Relaxed surfaces of CuV2O6 (Pbcn)

Miller indices refer to the conventional cell with roughly a = 9.2 Å, b = 8.7 Å, c = 5.8 Å. A slab's termination, or an adsorbate's site, needn't be the most stable one. Unless it was free, the lattice is the bulk crystal's, which may come from another functional.

A (110) slab with OH added as an adsorbate (8 Cu, 1 H, 49 O and 16 V atoms, net moment 1 μB), relaxed in r2SCAN with the first 54 atoms held:
74
Lattice="5.9332 0 0 0 12.5795 0 0 0 26.6719" pbc="T T F"
O 4.152 5.365 5.941
O 4.747 11.655 5.941
O 3.914 2.6 6.213
O 4.986 8.89 6.213
Cu 4.181 0.78 6.516
Cu 4.719 7.069 6.516
V 3.893 4.087 6.994
V 5.007 10.377 6.994
O 2.397 0.115 7.173
O 0.57 6.404 7.173
O 2.329 4.287 7.797
O 0.637 10.577 7.797
O 5.265 0.818 8.131
O 5.278 4.162 8.067
O 3.635 7.108 8.131
O 3.622 10.452 8.067
V 0.839 5.171 8.224
V 2.127 11.46 8.224
V 5.208 1.523 9.625
V 3.692 7.812 9.625
O 3.706 2.43 9.775
O 0.781 2.477 9.819
O 0.96 5.757 9.771
O 5.194 8.719 9.775
O 2.185 8.767 9.819
O 2.007 12.047 9.771
O 5.221 0.32 10.787
V 2.233 2.544 10.784
O 3.678 6.61 10.787
V 0.733 8.834 10.784
O 2.2 3.972 11.633
Cu 1.514 5.778 11.602
O 0.766 10.262 11.633
Cu 1.453 12.068 11.602
O 2.264 1.251 11.839
O 0.702 7.541 11.839
O 5.231 5.038 12.34
O 3.669 11.328 12.34
O 5.168 2.317 12.545
O 3.732 8.607 12.545
Cu 4.481 0.512 12.576
Cu 4.419 6.802 12.576
V 5.2 3.745 13.394
O 2.254 5.968 13.391
V 3.7 10.035 13.394
O 0.712 12.258 13.391
O 3.927 0.534 14.407
O 3.748 3.811 14.359
O 0.739 3.859 14.404
O 4.973 6.823 14.407
O 2.228 10.149 14.404
O 5.152 10.101 14.359
V 2.242 4.766 14.552
V 0.725 11.056 14.552
V 3.739 1.172 15.929
O 2.297 5.47 16.046
V 5.065 7.386 15.957
O 0.646 8.358 16.036
O 2.194 2.131 16.075
O 0.769 11.749 16.082
O 5.214 2.132 16.313
O 3.593 8.297 16.37
O 5.331 6.15 17.009
O 3.559 12.545 16.971
V 0.819 2.242 17.129
V 2 8.471 17.13
Cu 1.184 5.516 17.654
O 1.88 9.965 17.85
Cu 1.452 11.76 17.853
O 0.899 3.699 17.956
O 0.954 0.922 18.182
O 1.734 7.22 18.219
O 1.956 11.736 19.547
H 1.788 0.058 19.86

A (110) slab with OH added as an adsorbate (8 Cu, 1 H, 49 O and 16 V atoms, net moment 1 μB), relaxed in r2SCAN with the first 54 atoms held:
74
Lattice="5.9332 0 0 0 12.5795 0 0 0 26.6719" pbc="T T F"
O 4.152 5.365 5.941
O 4.747 11.655 5.941
O 3.914 2.6 6.213
O 4.986 8.89 6.213
Cu 4.181 0.78 6.516
Cu 4.719 7.069 6.516
V 3.893 4.087 6.994
V 5.007 10.377 6.994
O 2.397 0.115 7.173
O 0.57 6.404 7.173
O 2.329 4.287 7.797
O 0.637 10.577 7.797
O 5.265 0.818 8.131
O 5.278 4.162 8.067
O 3.635 7.108 8.131
O 3.622 10.452 8.067
V 0.839 5.171 8.224
V 2.127 11.46 8.224
V 5.208 1.523 9.625
V 3.692 7.812 9.625
O 3.706 2.43 9.775
O 0.781 2.477 9.819
O 0.96 5.757 9.771
O 5.194 8.719 9.775
O 2.185 8.767 9.819
O 2.007 12.047 9.771
O 5.221 0.32 10.787
V 2.233 2.544 10.784
O 3.678 6.61 10.787
V 0.733 8.834 10.784
O 2.2 3.972 11.633
Cu 1.514 5.778 11.602
O 0.766 10.262 11.633
Cu 1.453 12.068 11.602
O 2.264 1.251 11.839
O 0.702 7.541 11.839
O 5.231 5.038 12.34
O 3.669 11.328 12.34
O 5.168 2.317 12.545
O 3.732 8.607 12.545
Cu 4.481 0.512 12.576
Cu 4.419 6.802 12.576
V 5.2 3.745 13.394
O 2.254 5.968 13.391
V 3.7 10.035 13.394
O 0.712 12.258 13.391
O 3.927 0.534 14.407
O 3.748 3.811 14.359
O 0.739 3.859 14.404
O 4.973 6.823 14.407
O 2.228 10.149 14.404
O 5.152 10.101 14.359
V 2.242 4.766 14.552
V 0.725 11.056 14.552
V 3.807 1.138 15.945
O 2.302 5.511 15.999
V 5.193 7.308 15.967
O 0.722 8.349 16.038
O 0.65 11.756 16.047
O 2.325 2.176 16.145
O 5.319 1.975 16.323
O 3.713 8.153 16.508
O 5.608 6.05 16.988
O 3.541 12.489 17.008
V 0.913 2.222 17.176
V 2.085 8.449 17.151
Cu 1.766 11.823 17.623
O 2.053 9.962 17.847
Cu 1.239 5.5 17.935
O 0.761 3.688 17.97
O 1.166 0.924 18.221
O 1.694 7.282 18.312
O 2.607 5.025 18.96
H 3.123 5.839 19.064

A (110) slab with OH added as an adsorbate (8 Cu, 1 H, 49 O and 16 V atoms, net moment 1 μB), relaxed in r2SCAN with the first 54 atoms held:
74
Lattice="5.9332 0 0 0 12.5795 0 0 0 26.6719" pbc="T T F"
O 4.152 5.365 5.941
O 4.747 11.655 5.941
O 3.914 2.6 6.213
O 4.986 8.89 6.213
Cu 4.181 0.78 6.516
Cu 4.719 7.069 6.516
V 3.893 4.087 6.994
V 5.007 10.377 6.994
O 2.397 0.115 7.173
O 0.57 6.404 7.173
O 2.329 4.287 7.797
O 0.637 10.577 7.797
O 5.265 0.818 8.131
O 5.278 4.162 8.067
O 3.635 7.108 8.131
O 3.622 10.452 8.067
V 0.839 5.171 8.224
V 2.127 11.46 8.224
V 5.208 1.523 9.625
V 3.692 7.812 9.625
O 3.706 2.43 9.775
O 0.781 2.477 9.819
O 0.96 5.757 9.771
O 5.194 8.719 9.775
O 2.185 8.767 9.819
O 2.007 12.047 9.771
O 5.221 0.32 10.787
V 2.233 2.544 10.784
O 3.678 6.61 10.787
V 0.733 8.834 10.784
O 2.2 3.972 11.633
Cu 1.514 5.778 11.602
O 0.766 10.262 11.633
Cu 1.453 12.068 11.602
O 2.264 1.251 11.839
O 0.702 7.541 11.839
O 5.231 5.038 12.34
O 3.669 11.328 12.34
O 5.168 2.317 12.545
O 3.732 8.607 12.545
Cu 4.481 0.512 12.576
Cu 4.419 6.802 12.576
V 5.2 3.745 13.394
O 2.254 5.968 13.391
V 3.7 10.035 13.394
O 0.712 12.258 13.391
O 3.927 0.534 14.407
O 3.748 3.811 14.359
O 0.739 3.859 14.404
O 4.973 6.823 14.407
O 2.228 10.149 14.404
O 5.152 10.101 14.359
V 2.242 4.766 14.552
V 0.725 11.056 14.552
V 3.804 1.127 15.947
V 5.243 7.396 15.938
O 0.786 8.408 16.002
O 0.658 11.769 16.037
O 2.326 2.149 16.09
O 2.243 5.481 16.056
O 5.295 1.996 16.303
O 3.785 8.293 16.422
O 5.608 6.159 16.983
O 3.558 12.488 17.027
V 0.913 2.191 17.133
V 2.168 8.562 17.098
Cu 1.78 11.862 17.634
Cu 1.364 5.517 17.834
O 0.843 3.656 17.881
O 2.106 10.047 17.856
O 1.164 0.938 18.232
O 1.876 7.38 18.225
O 2.079 5.183 19.47
H 2.462 6.024 19.771

A (110) slab with OH added as an adsorbate (8 Cu, 1 H, 49 O and 16 V atoms, net moment 0.9 μB), relaxed in r2SCAN with the first 54 atoms held:
74
Lattice="5.9332 0 0 0 12.5795 0 0 0 26.6719" pbc="T T F"
O 4.152 5.365 5.941
O 4.747 11.655 5.941
O 3.914 2.6 6.213
O 4.986 8.89 6.213
Cu 4.181 0.78 6.516
Cu 4.719 7.069 6.516
V 3.893 4.087 6.994
V 5.007 10.377 6.994
O 2.397 0.115 7.173
O 0.57 6.404 7.173
O 2.329 4.287 7.797
O 0.637 10.577 7.797
O 5.265 0.818 8.131
O 5.278 4.162 8.067
O 3.635 7.108 8.131
O 3.622 10.452 8.067
V 0.839 5.171 8.224
V 2.127 11.46 8.224
V 5.208 1.523 9.625
V 3.692 7.812 9.625
O 3.706 2.43 9.775
O 0.781 2.477 9.819
O 0.96 5.757 9.771
O 5.194 8.719 9.775
O 2.185 8.767 9.819
O 2.007 12.047 9.771
O 5.221 0.32 10.787
V 2.233 2.544 10.784
O 3.678 6.61 10.787
V 0.733 8.834 10.784
O 2.2 3.972 11.633
Cu 1.514 5.778 11.602
O 0.766 10.262 11.633
Cu 1.453 12.068 11.602
O 2.264 1.251 11.839
O 0.702 7.541 11.839
O 5.231 5.038 12.34
O 3.669 11.328 12.34
O 5.168 2.317 12.545
O 3.732 8.607 12.545
Cu 4.481 0.512 12.576
Cu 4.419 6.802 12.576
V 5.2 3.745 13.394
O 2.254 5.968 13.391
V 3.7 10.035 13.394
O 0.712 12.258 13.391
O 3.927 0.534 14.407
O 3.748 3.811 14.359
O 0.739 3.859 14.404
O 4.973 6.823 14.407
O 2.228 10.149 14.404
O 5.152 10.101 14.359
V 2.242 4.766 14.552
V 0.725 11.056 14.552
V 3.807 1.178 15.917
V 5.066 7.35 15.982
O 2.291 5.445 16.054
O 0.759 11.77 16.061
O 2.253 2.074 16.195
O 5.293 2.103 16.233
O 0.6 8.366 16.211
O 3.577 8.22 16.418
O 5.316 6.076 16.993
O 3.767 12.524 17.036
V 0.831 2.15 17.213
V 2.019 8.356 17.266
Cu 2.209 11.452 17.338
Cu 1.164 5.461 17.649
H 5.466 0.169 18.04
O 0.897 3.597 17.958
O 2.036 9.783 18.126
O 1.385 0.773 18.335
O 1.77 7.089 18.332
O 5.89 0.886 18.576

A (110) slab with OH added as an adsorbate (8 Cu, 1 H, 49 O and 16 V atoms, net moment 0.8 μB), relaxed in r2SCAN with the first 54 atoms held:
74
Lattice="5.9332 0 0 0 12.5795 0 0 0 26.6719" pbc="T T F"
O 4.152 5.365 5.941
O 4.747 11.655 5.941
O 3.914 2.6 6.213
O 4.986 8.89 6.213
Cu 4.181 0.78 6.516
Cu 4.719 7.069 6.516
V 3.893 4.087 6.994
V 5.007 10.377 6.994
O 2.397 0.115 7.173
O 0.57 6.404 7.173
O 2.329 4.287 7.797
O 0.637 10.577 7.797
O 5.265 0.818 8.131
O 5.278 4.162 8.067
O 3.635 7.108 8.131
O 3.622 10.452 8.067
V 0.839 5.171 8.224
V 2.127 11.46 8.224
V 5.208 1.523 9.625
V 3.692 7.812 9.625
O 3.706 2.43 9.775
O 0.781 2.477 9.819
O 0.96 5.757 9.771
O 5.194 8.719 9.775
O 2.185 8.767 9.819
O 2.007 12.047 9.771
O 5.221 0.32 10.787
V 2.233 2.544 10.784
O 3.678 6.61 10.787
V 0.733 8.834 10.784
O 2.2 3.972 11.633
Cu 1.514 5.778 11.602
O 0.766 10.262 11.633
Cu 1.453 12.068 11.602
O 2.264 1.251 11.839
O 0.702 7.541 11.839
O 5.231 5.038 12.34
O 3.669 11.328 12.34
O 5.168 2.317 12.545
O 3.732 8.607 12.545
Cu 4.481 0.512 12.576
Cu 4.419 6.802 12.576
V 5.2 3.745 13.394
O 2.254 5.968 13.391
V 3.7 10.035 13.394
O 0.712 12.258 13.391
O 3.927 0.534 14.407
O 3.748 3.811 14.359
O 0.739 3.859 14.404
O 4.973 6.823 14.407
O 2.228 10.149 14.404
O 5.152 10.101 14.359
V 2.242 4.766 14.552
V 0.725 11.056 14.552
V 3.794 1.088 15.94
V 5.029 7.359 15.978
O 0.732 11.843 16.007
O 2.281 5.45 16.05
O 2.326 1.982 16.196
O 0.576 8.379 16.187
O 5.218 2.008 16.348
O 3.54 8.245 16.455
O 5.307 6.094 16.98
O 4.259 11.123 17.08
V 0.851 2.126 17.228
O 3.62 12.382 17.174
V 1.964 8.416 17.257
H 3.543 10.543 17.44
Cu 1.145 5.426 17.657
Cu 1.28 11.679 17.841
O 0.926 3.585 18.013
O 1.962 9.935 18.034
O 0.954 0.888 18.333
O 1.708 7.15 18.299

A (110) slab with OH added as an adsorbate (8 Cu, 1 H, 49 O and 16 V atoms, net moment 0.8 μB), relaxed in r2SCAN with the first 54 atoms held:
74
Lattice="5.9332 0 0 0 12.5795 0 0 0 26.6719" pbc="T T F"
O 4.152 5.365 5.941
O 4.747 11.655 5.941
O 3.914 2.6 6.213
O 4.986 8.89 6.213
Cu 4.181 0.78 6.516
Cu 4.719 7.069 6.516
V 3.893 4.087 6.994
V 5.007 10.377 6.994
O 2.397 0.115 7.173
O 0.57 6.404 7.173
O 2.329 4.287 7.797
O 0.637 10.577 7.797
O 5.265 0.818 8.131
O 5.278 4.162 8.067
O 3.635 7.108 8.131
O 3.622 10.452 8.067
V 0.839 5.171 8.224
V 2.127 11.46 8.224
V 5.208 1.523 9.625
V 3.692 7.812 9.625
O 3.706 2.43 9.775
O 0.781 2.477 9.819
O 0.96 5.757 9.771
O 5.194 8.719 9.775
O 2.185 8.767 9.819
O 2.007 12.047 9.771
O 5.221 0.32 10.787
V 2.233 2.544 10.784
O 3.678 6.61 10.787
V 0.733 8.834 10.784
O 2.2 3.972 11.633
Cu 1.514 5.778 11.602
O 0.766 10.262 11.633
Cu 1.453 12.068 11.602
O 2.264 1.251 11.839
O 0.702 7.541 11.839
O 5.231 5.038 12.34
O 3.669 11.328 12.34
O 5.168 2.317 12.545
O 3.732 8.607 12.545
Cu 4.481 0.512 12.576
Cu 4.419 6.802 12.576
V 5.2 3.745 13.394
O 2.254 5.968 13.391
V 3.7 10.035 13.394
O 0.712 12.258 13.391
O 3.927 0.534 14.407
O 3.748 3.811 14.359
O 0.739 3.859 14.404
O 4.973 6.823 14.407
O 2.228 10.149 14.404
O 5.152 10.101 14.359
V 2.242 4.766 14.552
V 0.725 11.056 14.552
V 3.842 1.064 15.984
O 2.267 5.501 16.038
V 5.036 7.257 15.972
O 0.678 11.73 16.053
O 2.356 2.082 16.209
O 0.575 8.152 16.303
O 5.326 1.947 16.479
O 3.635 8.147 16.46
O 5.106 5.64 16.728
O 3.559 12.37 16.973
V 0.969 2.121 17.286
V 2.045 8.321 17.317
Cu 1.787 11.672 17.663
Cu 1.748 5.314 17.874
O 1.993 9.818 18.034
O 1.01 3.603 18.13
O 4.85 5.556 18.13
O 1.222 0.823 18.293
H 5.313 4.707 18.311
O 1.957 7.108 18.447

A (110) slab (8 Cu, 48 O and 16 V atoms), relaxed in r2SCAN with the first 54 atoms held:
72
Lattice="5.9332 0 0 0 12.5795 0 0 0 26.6719" pbc="T T F"
O 4.152 5.365 5.941
O 4.747 11.655 5.941
O 3.914 2.6 6.213
O 4.986 8.89 6.213
Cu 4.181 0.78 6.516
Cu 4.719 7.069 6.516
V 3.893 4.087 6.994
V 5.007 10.377 6.994
O 2.397 0.115 7.173
O 0.57 6.404 7.173
O 2.329 4.287 7.797
O 0.637 10.577 7.797
O 5.265 0.818 8.131
O 5.278 4.162 8.067
O 3.635 7.108 8.131
O 3.622 10.452 8.067
V 0.839 5.171 8.224
V 2.127 11.46 8.224
V 5.208 1.523 9.625
V 3.692 7.812 9.625
O 3.706 2.43 9.775
O 0.781 2.477 9.819
O 0.96 5.757 9.771
O 5.194 8.719 9.775
O 2.185 8.767 9.819
O 2.007 12.047 9.771
O 5.221 0.32 10.787
V 2.233 2.544 10.784
O 3.678 6.61 10.787
V 0.733 8.834 10.784
O 2.2 3.972 11.633
Cu 1.514 5.778 11.602
O 0.766 10.262 11.633
Cu 1.453 12.068 11.602
O 2.264 1.251 11.839
O 0.702 7.541 11.839
O 5.231 5.038 12.34
O 3.669 11.328 12.34
O 5.168 2.317 12.545
O 3.732 8.607 12.545
Cu 4.481 0.512 12.576
Cu 4.419 6.802 12.576
V 5.2 3.745 13.394
O 2.254 5.968 13.391
V 3.7 10.035 13.394
O 0.712 12.258 13.391
O 3.927 0.534 14.407
O 3.748 3.811 14.359
O 0.739 3.859 14.404
O 4.973 6.823 14.407
O 2.228 10.149 14.404
O 5.152 10.101 14.359
V 2.242 4.766 14.552
V 0.725 11.056 14.552
V 3.806 1.118 15.954
O 2.299 5.472 16.047
V 5.094 7.408 15.954
O 0.668 11.761 16.047
O 2.311 2.125 16.112
O 0.656 8.416 16.112
O 5.296 2.002 16.381
O 3.604 8.293 16.381
O 5.364 6.173 17.003
O 3.536 12.462 17.003
V 0.926 2.202 17.184
V 2.041 8.492 17.184
Cu 1.215 5.509 17.662
Cu 1.751 11.799 17.662
O 0.948 3.689 17.965
O 2.019 9.978 17.966
O 1.185 0.923 18.237
O 1.781 7.213 18.237

A (110) slab (8 Cu, 48 O and 16 V atoms), relaxed in HSE06+D4 with the first 54 atoms held:
72
Lattice="5.9332 0 0 0 12.5795 0 0 0 26.6719" pbc="T T F"
O 4.152 5.365 5.941
O 4.747 11.655 5.941
O 3.914 2.6 6.213
O 4.986 8.89 6.213
Cu 4.181 0.78 6.516
Cu 4.719 7.069 6.516
V 3.893 4.087 6.994
V 5.007 10.377 6.994
O 2.397 0.115 7.173
O 0.57 6.404 7.173
O 2.329 4.287 7.797
O 0.637 10.577 7.797
O 5.265 0.818 8.131
O 5.278 4.162 8.067
O 3.635 7.108 8.131
O 3.622 10.452 8.067
V 0.839 5.171 8.224
V 2.127 11.46 8.224
V 5.208 1.523 9.625
V 3.692 7.812 9.625
O 3.706 2.43 9.775
O 0.781 2.477 9.819
O 0.96 5.757 9.771
O 5.194 8.719 9.775
O 2.185 8.767 9.819
O 2.007 12.047 9.771
O 5.221 0.32 10.787
V 2.233 2.544 10.784
O 3.678 6.61 10.787
V 0.733 8.834 10.784
O 2.2 3.972 11.633
Cu 1.514 5.778 11.602
O 0.766 10.262 11.633
Cu 1.453 12.068 11.602
O 2.264 1.251 11.839
O 0.702 7.541 11.839
O 5.231 5.038 12.34
O 3.669 11.328 12.34
O 5.168 2.317 12.545
O 3.732 8.607 12.545
Cu 4.481 0.512 12.576
Cu 4.419 6.802 12.576
V 5.2 3.745 13.394
O 2.254 5.968 13.391
V 3.7 10.035 13.394
O 0.712 12.258 13.391
O 3.927 0.534 14.407
O 3.748 3.811 14.359
O 0.739 3.859 14.404
O 4.973 6.823 14.407
O 2.228 10.149 14.404
O 5.152 10.101 14.359
V 2.242 4.766 14.552
V 0.725 11.056 14.552
V 3.805 1.104 15.936
V 5.095 7.394 15.936
O 2.3 5.453 16.026
O 0.666 11.743 16.026
O 2.303 2.088 16.094
O 0.664 8.378 16.094
O 5.296 1.971 16.361
O 3.604 8.261 16.361
O 5.349 6.16 16.96
O 3.551 12.45 16.96
V 0.921 2.173 17.152
V 2.046 8.463 17.152
Cu 1.214 5.483 17.661
Cu 1.753 11.773 17.661
O 0.941 3.645 17.921
O 2.026 9.935 17.921
O 1.173 0.918 18.205
O 1.794 7.207 18.205

A (110) slab with OH added as an adsorbate (8 Cu, 1 H, 49 O and 16 V atoms, net moment 1 μB), relaxed in HSE06+D4 with the first 54 atoms held:
74
Lattice="5.9332 0 0 0 12.5795 0 0 0 26.6719" pbc="T T F"
O 4.152 5.365 5.941
O 4.747 11.655 5.941
O 3.914 2.6 6.213
O 4.986 8.89 6.213
Cu 4.181 0.78 6.516
Cu 4.719 7.069 6.516
V 3.893 4.087 6.994
V 5.007 10.377 6.994
O 2.397 0.115 7.173
O 0.57 6.404 7.173
O 2.329 4.287 7.797
O 0.637 10.577 7.797
O 5.265 0.818 8.131
O 5.278 4.162 8.067
O 3.635 7.108 8.131
O 3.622 10.452 8.067
V 0.839 5.171 8.224
V 2.127 11.46 8.224
V 5.208 1.523 9.625
V 3.692 7.812 9.625
O 3.706 2.43 9.775
O 0.781 2.477 9.819
O 0.96 5.757 9.771
O 5.194 8.719 9.775
O 2.185 8.767 9.819
O 2.007 12.047 9.771
O 5.221 0.32 10.787
V 2.233 2.544 10.784
O 3.678 6.61 10.787
V 0.733 8.834 10.784
O 2.2 3.972 11.633
Cu 1.514 5.778 11.602
O 0.766 10.262 11.633
Cu 1.453 12.068 11.602
O 2.264 1.251 11.839
O 0.702 7.541 11.839
O 5.231 5.038 12.34
O 3.669 11.328 12.34
O 5.168 2.317 12.545
O 3.732 8.607 12.545
Cu 4.481 0.512 12.576
Cu 4.419 6.802 12.576
V 5.2 3.745 13.394
O 2.254 5.968 13.391
V 3.7 10.035 13.394
O 0.712 12.258 13.391
O 3.927 0.534 14.407
O 3.748 3.811 14.359
O 0.739 3.859 14.404
O 4.973 6.823 14.407
O 2.228 10.149 14.404
O 5.152 10.101 14.359
V 2.242 4.766 14.552
V 0.725 11.056 14.552
V 3.752 1.151 15.916
V 5.067 7.376 15.939
O 2.296 5.447 16.027
O 0.654 8.323 16.026
O 2.198 2.09 16.079
O 0.762 11.729 16.058
O 5.236 2.091 16.297
O 3.593 8.268 16.358
O 3.601 12.526 16.935
O 5.317 6.143 16.969
V 0.826 2.202 17.111
V 2.005 8.448 17.105
Cu 1.178 5.488 17.657
O 1.879 9.935 17.806
Cu 1.422 11.724 17.842
O 0.897 3.649 17.922
O 0.95 0.889 18.158
O 1.747 7.216 18.187
O 1.89 11.697 19.539
H 1.714 0.016 19.849
